Relaxed surfaces of GaMo4Te4Se4 (F-43m)

Miller indices refer to the conventional cell with roughly a = 10.8 Å. A slab's termination, or an adsorbate's site, needn't be the most stable one. Unless it was free, the lattice is the bulk crystal's, which may come from another functional.

A (100) slab (2 Ga, 8 Mo, 8 Se and 8 Te atoms, net moment 2 μB), relaxed in r2SCAN+rVV10:
26
Lattice="7.5541 0 0 -0.0311 7.554 0 0 0 22.8399" pbc="T T F"
Te 2.179 0.008 7.171
Te 5.394 0.016 7.195
Se 1.829 3.781 7.346
Se 5.658 3.793 7.382
Mo 3.743 2.306 7.931
Mo 3.733 5.269 7.933
Ga 0.009 0.017 8.578
Mo 2.328 3.792 9.795
Mo 5.269 3.795 9.835
Te 0.021 2.073 10.177
Te 0.015 5.509 10.17
Se 3.809 1.838 10.299
Se 3.802 5.749 10.3
Se 1.997 0.018 12.541
Se 5.64 0.009 12.54
Te 1.746 3.805 12.663
Te 5.864 3.797 12.67
Mo 0.037 1.491 13.045
Mo 0.015 6.104 13.005
Ga 3.802 3.826 14.262
Mo 1.529 0.083 14.909
Mo 6.119 0.08 14.907
Se 0.045 1.99 15.494
Se 0.018 5.715 15.458
Te 3.794 5.994 15.645
Te 3.82 1.656 15.669

A (311) slab (4 Ga, 16 Mo, 16 Se and 16 Te atoms, net moment 4 μB), relaxed in r2SCAN+rVV10 with the first 20 atoms held:
52
Lattice="7.5541 0 0 3.6729 12.4698 0 0 0 27.9818" pbc="T T F"
Mo 7.411 10.756 11.803
Te 2.061 0.6 12.368
Te 5.464 0.61 12.365
Se 7.487 6.698 12.505
Te 3.714 6.904 12.686
Mo 8.938 8.627 13.024
Mo 6.048 8.68 12.99
Ga 7.534 0.018 13.706
Mo 3.753 2.525 13.748
Se 1.756 3.978 13.995
Se 5.713 3.996 14.051
Te 3.707 9.983 14.135
Se 7.511 10.257 14.234
Mo 3.707 5.115 15.031
Te 5.433 7.439 15.594
Te 9.584 7.429 15.597
Se 3.783 1.057 15.733
Te 7.564 1.263 15.915
Mo 2.344 3.04 16.219
Mo 5.234 2.986 16.253
Mo 7.527 1.663 7.711
Se 1.954 3.106 7.718
Se 5.533 3.089 7.706
Mo 7.513 4.115 8.833
Te 5.857 6.424 8.968
Te 9.126 6.44 9.003
Se 3.648 12.301 9.309
Te 3.746 0.056 9.35
Mo 1.46 1.815 9.849
Mo 6.033 1.808 9.842
Ga 3.722 5.787 10.341
Mo 7.447 8.134 10.584
Se 5.469 9.604 10.747
Se 9.398 9.622 10.808
Te 3.747 3.234 10.912
Se 7.517 3.372 11.121
Mo 3.706 9.337 16.93
Ga 7.501 6.838 17.005
Se 9.308 10.873 17.139
Se 5.65 10.868 17.164
Te 7.562 4.328 17.372
Se 3.813 4.613 17.473
Mo 3.691 12.01 18.223
Te 1.764 1.78 18.867
Te 5.857 1.77 18.87
Se 3.788 7.919 18.974
Te 7.551 8.16 19.198
Mo 5.257 9.877 19.332
Mo 9.885 9.908 19.301
Ga 3.806 0.46 19.411
Se 3.799 11.403 20.651
Te 7.554 10.909 20.889

A (111) slab (2 Ga, 8 Mo, 8 Se and 8 Te atoms, net moment 1.6 μB), relaxed in r2SCAN+rVV10 with the first 10 atoms held:
26
Lattice="7.4807 0 0 -3.7404 6.5631 0 0 0 25.6885" pbc="T T F"
Te 0 2.405 11.334
Te -1.694 5.357 11.332
Te 1.694 5.357 11.332
Se 3.74 2.146 11.553
Ga 0 0.023 12.204
Mo 0 4.375 13.485
Se 3.74 0.11 14.422
Se 1.949 3.23 14.479
Se 5.532 3.23 14.479
Te 3.74 6.552 14.739
Mo 3.74 2.178 7.671
Se 1.71 1.001 8.311
Se 5.771 1.001 8.311
Se 3.74 4.527 8.31
Te 0 4.368 8.416
Mo 3.74 0.476 9.714
Mo 2.29 3.021 9.72
Mo 5.191 3.021 9.72
Mo 0 2.659 15.894
Mo -1.387 5.221 15.89
Mo 1.387 5.221 15.89
Ga 3.74 2.202 17.154
Te 1.676 0.938 17.572
Te 5.805 0.938 17.572
Te 3.74 4.611 17.59
Se 0 4.307 17.756

A (100) slab (3 Ga, 12 Mo, 12 Se and 12 Te atoms, net moment 3 μB), relaxed in r2SCAN+rVV10 with the first 13 atoms held:
39
Lattice="7.5541 0 0 -0.0311 7.554 0 0 0 28.1699" pbc="T T F"
Te 1.729 3.816 12.62
Te 5.88 3.809 12.627
Se 2.009 0.044 12.696
Se 5.606 0.004 12.654
Mo 0.003 1.475 13.105
Mo 0.018 6.139 13.051
Ga 3.799 3.855 14.085
Mo 1.53 0.073 15.119
Mo 6.194 0.107 15.065
Te 3.853 1.774 15.543
Se 0.103 2.063 15.516
Se 0.048 5.66 15.474
Te 3.829 5.924 15.55
Te 2.171 0.019 7.154
Te 5.383 0.026 7.184
Se 1.818 3.79 7.336
Se 5.647 3.805 7.369
Mo 3.734 2.317 7.923
Mo 3.722 5.279 7.922
Ga 0.001 0.027 8.562
Mo 2.318 3.798 9.784
Mo 5.265 3.804 9.822
Te 0.01 2.063 10.183
Te 0.01 5.535 10.17
Se 3.803 1.844 10.292
Se 3.791 5.759 10.291
Se 1.895 3.854 17.879
Se 5.809 3.859 17.878
Te 2.135 0.082 18
Te 5.607 0.097 17.987
Mo 3.855 2.389 18.348
Mo 3.849 5.336 18.386
Ga 0.088 0.114 19.608
Mo 2.374 3.926 20.248
Mo 5.337 3.926 20.247
Se 3.857 2.007 20.801
Se 3.856 5.836 20.834
Te 0.08 2.286 20.986
Te 0.074 5.499 21.015

A (511) slab (5 Ga, 20 Mo, 20 Se and 20 Te atoms, net moment 5 μB), relaxed in r2SCAN+rVV10 with the first 26 atoms held:
65
Lattice="7.5541 0 0 3.6418 19.5673 0 0 0 26.13" pbc="T T F"
Mo 7.426 14.797 11.405
Se 5.429 16.271 11.41
Se 7.487 6.409 11.548
Se 9.386 16.299 11.462
Te 3.714 6.642 11.694
Mo 6.048 8.445 11.7
Mo 8.938 8.397 11.743
Ga 3.653 12.318 11.778
Mo 7.38 17.564 12.244
Te 2.061 0.372 12.42
Te 5.464 0.381 12.416
Te 3.707 9.919 12.614
Se 7.511 10.205 12.667
Mo 3.753 2.499 13.463
Se 1.756 3.972 13.467
Se 5.713 4 13.519
Se 7.456 13.677 13.606
Ga 7.534 0.019 13.836
Te 3.683 13.911 13.751
Mo 6.017 15.713 13.758
Mo 8.907 15.666 13.8
Mo 3.707 5.265 14.302
Te 2.03 7.641 14.478
Te 5.433 7.65 14.473
Te 3.676 17.187 14.672
Se 7.48 17.473 14.725
Se 1.947 2.136 7.44
Se 5.525 2.11 7.428
Mo 7.521 0.705 7.652
Te 5.844 5.618 8.133
Te 1.546 5.641 8.184
Mo 7.502 3.309 8.376
Se 1.797 9.138 9.409
Se 5.467 9.171 9.372
Mo 7.394 7.611 9.471
Se 3.612 18.707 9.513
Te 7.382 18.935 9.535
Ga 3.705 5.164 9.562
Mo 1.455 1.184 9.74
Mo 6.026 1.175 9.733
Te 5.778 12.756 10.235
Mo 7.41 10.423 10.288
Te 9.1 12.75 10.254
Te 3.742 2.746 10.565
Se 7.508 2.919 10.751
Se 5.643 11.289 15.446
Se 9.311 11.289 15.422
Mo 3.704 9.733 15.483
Se 3.752 1.419 15.699
Mo 2.273 3.425 15.745
Mo 5.238 3.408 15.778
Te 7.528 1.636 15.894
Ga 7.503 7.19 16.01
Mo 3.69 12.588 16.307
Te 5.43 14.905 16.573
Te 9.525 14.891 16.574
Se 3.755 5.124 16.805
Te 7.53 4.738 16.885
Ga 7.472 13.702 17.332
Se 3.788 8.664 17.728
Mo 2.326 10.674 17.712
Mo 5.254 10.657 17.747
Te 7.547 8.933 17.905
Se 3.791 12.374 18.799
Te 7.549 11.931 19.103

A (211) slab (5 Ga, 20 Mo, 20 Se and 20 Te atoms, net moment 4.3 μB), relaxed in r2SCAN+rVV10 with the first 29 atoms held:
65
Lattice="7.5541 0 0 -0.1772 18.396 0 0 0 27.3594" pbc="T T F"
Se -0.012 3.847 11.315
Te 7.418 13.094 11.391
Mo 7.457 8.597 11.667
Mo 5.088 14.731 12.026
Mo 2.198 14.789 12.002
Te 2.061 0.824 12.16
Te 5.464 0.834 12.159
Se 1.863 9.992 12.224
Se 5.46 9.983 12.166
Ga 7.534 0.016 13.375
Se 7.487 6.803 13.365
Mo 7.411 10.921 13.386
Te -0.143 15.871 13.358
Se 3.661 16.123 13.503
Te 3.714 6.974 13.58
Mo 3.753 2.477 13.856
Mo 1.384 8.611 14.215
Mo 6.048 8.67 14.191
Te 1.583 13.11 14.348
Te 5.734 13.1 14.349
Se 1.756 3.864 14.355
Se 5.713 3.872 14.413
Te 3.707 9.752 15.546
Se 3.783 0.683 15.553
Mo 3.707 4.801 15.574
Ga 3.653 12.293 15.564
Se -0.043 10.003 15.692
Te 0.01 0.854 15.768
Mo -0.128 14.753 16.045
Mo -0.011 2.693 7.684
Se 1.979 4.096 7.94
Se 5.54 4.078 7.93
Se 7.546 0.632 8.967
Te 3.773 0.834 9.085
Mo -0.025 4.922 9.194
Mo 1.473 2.489 9.847
Mo 6.06 2.488 9.845
Te 1.582 7.182 9.828
Te 5.866 7.169 9.79
Mo 3.645 14.863 9.809
Se 1.611 16.197 10.001
Se 5.677 16.185 10.046
Ga 3.731 6.314 11.062
Te 3.761 3.689 11.161
Se 3.617 12.857 11.193
Mo 3.631 17.124 11.199
Mo 2.339 2.532 16.388
Mo 5.245 2.471 16.414
Se 1.822 16.211 16.513
Se 5.464 16.212 16.495
Te 2.039 6.986 16.554
Te 5.414 7.019 16.57
Ga 7.489 5.707 16.665
Se -0.062 12.985 17.788
Mo -0.146 17.134 17.751
Te 0.02 3.552 17.855
Se 3.816 3.873 17.89
Te 3.698 13.183 17.999
Mo 1.417 14.847 18.47
Mo 6.019 14.874 18.451
Te 1.774 0.812 18.775
Te 5.854 0.796 18.774
Ga 3.63 17.812 19.105
Se -0.055 16.105 20.037
Te 3.703 15.557 20.195

A (310) slab (7 Ga, 28 Mo, 28 Se and 28 Te atoms, net moment 7 μB), relaxed in r2SCAN+rVV10 with the first 43 atoms held:
91
Lattice="10.6611 0 0 -0.0814 16.9191 0 0 0 28.3996" pbc="T T F"
Se 3.959 5.164 11.59
Te 9.255 5.255 11.584
Te 3.894 13.377 11.744
Se 9.293 13.481 11.705
Mo 6.378 4.696 11.909
Mo 9.696 15.917 12.084
Te 6.848 7.537 12.349
Se 1.449 7.597 12.442
Ga 0.081 3.428 12.521
Se 1.453 16.102 12.62
Te 6.818 16.172 12.679
Mo 9.693 7.826 12.891
Mo 6.462 2.095 13.168
Se 9.289 10.244 13.276
Te 3.924 10.335 13.27
Te 9.306 1.538 13.43
Se 4.044 1.642 13.392
Mo 1.047 9.776 13.595
Mo 4.446 4.078 13.77
Te 1.518 12.617 14.035
Se 6.78 12.677 14.128
Ga 5.412 8.508 14.207
Se 6.865 4.263 14.306
Te 1.569 4.332 14.365
Mo 4.362 12.906 14.578
Mo 1.131 7.175 14.854
Se 3.959 15.324 14.962
Te 9.255 15.415 14.956
Te 3.976 6.618 15.117
Se 9.375 6.722 15.078
Mo 6.378 14.856 15.281
Mo 9.777 9.158 15.456
Te 6.93 0.778 15.721
Se 1.531 0.838 15.814
Ga 0.081 13.588 15.893
Se 1.535 9.343 15.992
Te 6.9 9.412 16.051
Mo 9.774 1.067 16.264
Mo 6.462 12.255 16.54
Se 9.371 3.485 16.648
Te 4.006 3.576 16.643
Te 9.306 11.698 16.803
Se 4.044 11.802 16.764
Te 1.926 9.354 7.106
Se 6.76 9.517 7.495
Te 9.211 12.218 8.081
Mo 4.373 9.826 8.159
Se 4.08 12.244 8.375
Mo 6.481 11.669 8.693
Ga 0.116 10.189 8.832
Te 6.905 14.465 8.784
Se 1.372 14.461 9.082
Mo 9.624 14.631 9.629
Te 3.884 0.302 9.786
Se 9.376 0.158 9.899
Mo 6.486 9.07 9.924
Te 9.194 8.387 9.982
Se 4.08 8.422 10.134
Mo 1.031 16.595 10.316
Te 1.568 2.499 10.539
Mo 4.324 10.903 10.495
Se 6.73 2.535 10.74
Ga 5.336 15.323 10.689
Te 1.454 11.085 10.94
Se 6.766 11.2 11.05
Mo 4.312 2.725 11.288
Mo 1.07 13.926 11.485
Mo 1.16 3.043 16.958
Mo 4.424 14.255 17.067
Se 6.88 5.773 17.33
Te 1.569 5.871 17.466
Ga 5.469 1.661 17.711
Se 6.828 14.409 17.705
Te 1.607 14.475 17.826
Mo 4.438 6.048 17.896
Mo 1.247 0.385 18.134
Se 4.183 8.526 18.264
Te 9.302 8.572 18.397
Mo 6.591 7.89 18.473
Se 9.419 16.826 18.451
Te 3.912 16.637 18.63
Mo 9.884 2.361 18.727
Se 1.618 2.512 19.362
Te 7.091 2.507 19.555
Ga 0.235 6.798 19.564
Mo 6.628 5.29 19.686
Se 4.234 4.706 20.022
Mo 4.505 7.126 20.235
Te 9.36 4.743 20.301
Se 6.891 7.44 20.898
Te 2.056 7.61 21.286

A (531) slab (6 Ga, 24 Mo, 24 Se and 24 Te atoms, net moment 5.2 μB), relaxed in r2SCAN+rVV10 with the first 33 atoms held:
78
Lattice="12.9995 0 0 2.1886 12.9424 0 0 0 27.4229" pbc="T T F"
Ga 0.012 0.022 11.663
Te 12.023 5.598 11.718
Se 6.5 12.325 11.797
Mo 7.901 3.95 11.936
Te 12.813 12.121 11.889
Te 5.537 5.709 12.075
Mo 8.142 10.566 12.414
Se 3.313 2.716 12.713
Te 10.859 9.457 12.71
Mo 1.348 4.21 12.785
Se 4.271 9.21 12.79
Se 9.827 2.713 12.902
Mo 6.532 8.259 13.081
Ga 10.877 7.039 13.471
Te 9.889 12.616 13.526
Se 2.178 6.4 13.605
Te 8.49 6.196 13.697
Mo 5.767 10.968 13.744
Te 3.403 12.726 13.883
Mo 3.819 4.641 14.222
Te 6.537 3.532 14.517
Se 14.178 9.733 14.521
Se 12.948 3.285 14.597
Mo 12.213 11.227 14.593
Se 7.692 9.73 14.71
Mo 2.209 2.334 14.889
Ga 6.554 1.114 15.279
Te 5.566 6.69 15.334
Se 10.854 0.475 15.413
Te 4.167 0.271 15.505
Mo 1.444 5.042 15.552
Te 12.079 6.8 15.691
Mo 14.685 11.658 16.03
Se 1.431 7.538 7.497
Mo 12.505 9.031 7.758
Te 5.839 4.314 8.014
Se 13.227 11.29 8.326
Te 4.479 8.516 9.009
Se 9.774 1.686 9.097
Mo 1.795 9.468 9.061
Se 10.817 8.042 9.2
Mo 7.819 3.198 9.477
Ga 4.517 5.915 9.637
Mo 13.184 7.297 9.668
Te 3.516 11.579 9.837
Te 1.996 5.202 10.072
Se 8.829 5.341 10.086
Mo 12.204 9.922 10.217
Te 9.804 11.633 10.151
Mo 10.388 3.485 10.691
Te 13.002 2.47 10.845
Se 7.613 8.661 10.891
Mo 5.634 10.13 11.046
Se 6.361 2.148 11.124
Mo 8.658 1.196 11.276
Se 14.171 8.802 11.313
Se 9.836 3.732 16.155
Mo 7.841 5.258 16.31
Te 4.375 10.489 16.314
Se 3.351 3.8 16.531
Se 10.855 10.33 16.477
Mo 13.163 9.414 16.658
Se 8.814 7.432 17.117
Te 1.153 0.813 17.205
Ga 4.521 8.085 17.326
Mo 12.322 12.121 17.329
Te 1.983 7.372 17.35
Te 7.745 0.777 17.56
Mo 10.385 5.582 17.636
Se 6.419 4.113 18.053
Ga 12.399 2.294 18.213
Te 13.045 4.735 18.226
Mo 8.743 3.298 18.279
Se 14.217 10.881 18.361
Mo 7.857 5.946 18.799
Te 10.421 1.227 19.396
Te 5.878 7.625 19.521
Se 9.779 4.848 19.94

A (221) slab (6 Ga, 24 Mo, 24 Se and 24 Te atoms, net moment 4.9 μB), relaxed in r2SCAN+rVV10 with the first 33 atoms held:
78
Lattice="7.5541 0 0 0.261 22.5424 0 0 0 27.6011" pbc="T T F"
Te 3.955 15.587 11.471
Mo 3.962 12.659 11.827
Te 1.789 7.62 12.093
Te 5.94 7.629 12.098
Se 5.806 18.829 12.128
Se 2.209 18.856 12.075
Mo 3.801 1.726 12.648
Ga 3.87 6.256 12.61
Te 7.666 10.45 12.902
Mo 6.285 16.547 12.941
Mo 1.621 16.609 12.956
Se 4.032 21.822 12.983
Se 3.862 10.569 13.167
Te 7.805 21.836 13.257
Mo 0.258 18.908 13.613
Se 1.841 2.536 13.914
Se 5.798 2.563 13.862
Te 2.236 13.878 13.884
Te 5.639 13.869 13.879
Mo 0.097 7.975 14.434
Ga 0.166 12.505 14.396
Mo 2.32 0.254 14.727
Mo 5.21 0.316 14.742
Te 3.962 16.699 14.688
Se 0.067 5.529 14.769
Te 3.84 5.542 15.044
Se 7.712 16.818 14.953
Mo 3.847 2.615 15.399
Se 2.094 8.812 15.648
Se 5.691 8.785 15.7
Te 1.935 20.118 15.665
Te 6.086 20.127 15.67
Ga 4.016 18.754 16.182
Mo 0.061 5.273 7.72
Se 0.044 2.828 7.855
Se 2.121 6.203 8.598
Se 5.57 6.223 8.615
Te 7.78 20.155 9.184
Se 3.885 9.179 9.413
Mo 3.932 11.616 9.421
Mo 1.423 3.994 9.609
Mo 6.243 4.004 9.617
Te 7.661 9.337 9.551
Mo 0.077 6.443 10.105
Te 2.094 1.368 10.303
Te 5.514 1.387 10.29
Se 5.985 12.562 10.348
Se 1.909 12.608 10.36
Ga 0.278 22.329 10.673
Mo 0.215 18.164 10.968
Te 3.828 4.13 11.138
Se 0.189 15.706 11.103
Mo 2.428 10.268 11.159
Mo 5.361 10.251 11.17
Se 0.064 4.417 11.59
Mo 3.938 14.213 16.098
Se 3.925 11.72 16.364
Te 7.54 0.396 16.509
Mo 6.185 6.505 16.531
Mo 1.469 6.587 16.533
Se 3.744 0.518 16.75
Ga 0.055 2.835 16.83
Te 0.15 11.83 16.849
Mo 0.145 8.972 17.21
Se 1.917 15.029 17.327
Se 5.965 15.012 17.329
Te 2.154 3.896 17.543
Te 5.478 3.865 17.525
Mo 2.587 12.77 18.133
Mo 5.265 12.763 18.136
Te 3.832 6.801 18.292
Se 7.579 6.887 18.56
Mo 3.941 15.207 18.652
Te 3.972 17.859 18.722
Ga 3.905 9.221 18.798
Te 1.751 10.327 19.355
Te 6.06 10.311 19.362
Se 3.926 13.269 20.2

A (210) slab (5 Ga, 20 Mo, 20 Se and 20 Te atoms, net moment 5 μB), relaxed in r2SCAN+rVV10 with the first 27 atoms held:
65
Lattice="10.6611 0 0 5.2491 11.9586 0 0 0 28.0525" pbc="T T F"
Ga 10.743 2.441 11.653
Mo 6.462 1.03 12.105
Te 6.848 6.534 12.061
Se 12.11 6.58 12.162
Te 9.306 0.442 12.286
Se 4.044 0.551 12.263
Mo 9.693 6.743 12.64
Mo 4.446 2.909 12.981
Se 9.289 9.083 13.361
Te 14.586 9.174 13.368
Se 6.865 3.016 13.538
Te 1.569 3.077 13.606
Mo 11.708 8.574 13.611
Ga 5.412 7.233 14.038
Te 12.179 11.325 14.447
Mo 11.792 5.822 14.491
Se 6.78 11.372 14.548
Se 9.375 5.342 14.648
Te 3.976 5.234 14.672
Mo 15.023 11.535 15.025
Mo 9.777 7.7 15.366
Se 9.371 1.916 15.747
Te 4.006 2.007 15.754
Se 12.196 7.808 15.923
Mo 1.128 1.407 15.997
Te 6.9 7.868 15.991
Ga 5.493 0.066 16.424
Te 12.569 9.059 7.126
Se 6.735 9.152 7.528
Mo 4.353 9.369 8.239
Te 9.182 11.746 8.454
Se 14.724 11.734 8.785
Ga 10.765 9.649 8.952
Mo 6.458 11.117 9.02
Te 1.613 1.892 9.572
Se 6.77 1.797 9.767
Te 9.189 7.703 9.836
Mo 6.473 8.379 9.874
Se 4.065 7.71 10.005
Mo 4.358 1.91 10.319
Mo 14.975 10.118 10.702
Se 3.994 4.277 10.931
Te 9.183 4.375 10.948
Te 12.104 10.241 11.168
Mo 6.399 3.731 11.29
Se 6.757 10.329 11.288
Se 6.864 4.097 16.755
Mo 6.489 10.694 16.814
Te 12.211 4.16 16.893
Te 9.223 10.033 17.11
Se 14.733 10.178 17.088
Mo 4.42 4.289 17.343
Mo 9.829 0.6 17.708
Se 4.164 6.696 18.043
Mo 6.572 6.039 18.175
Te 9.291 6.709 18.194
Se 1.561 0.652 18.346
Te 7.044 0.582 18.461
Mo 6.593 3.306 19.025
Ga 10.88 4.792 19.101
Se 4.205 2.672 19.266
Te 9.317 2.679 19.598
Mo 4.476 5.041 19.808
Se 6.855 5.272 20.521
Te 12.691 5.371 20.921
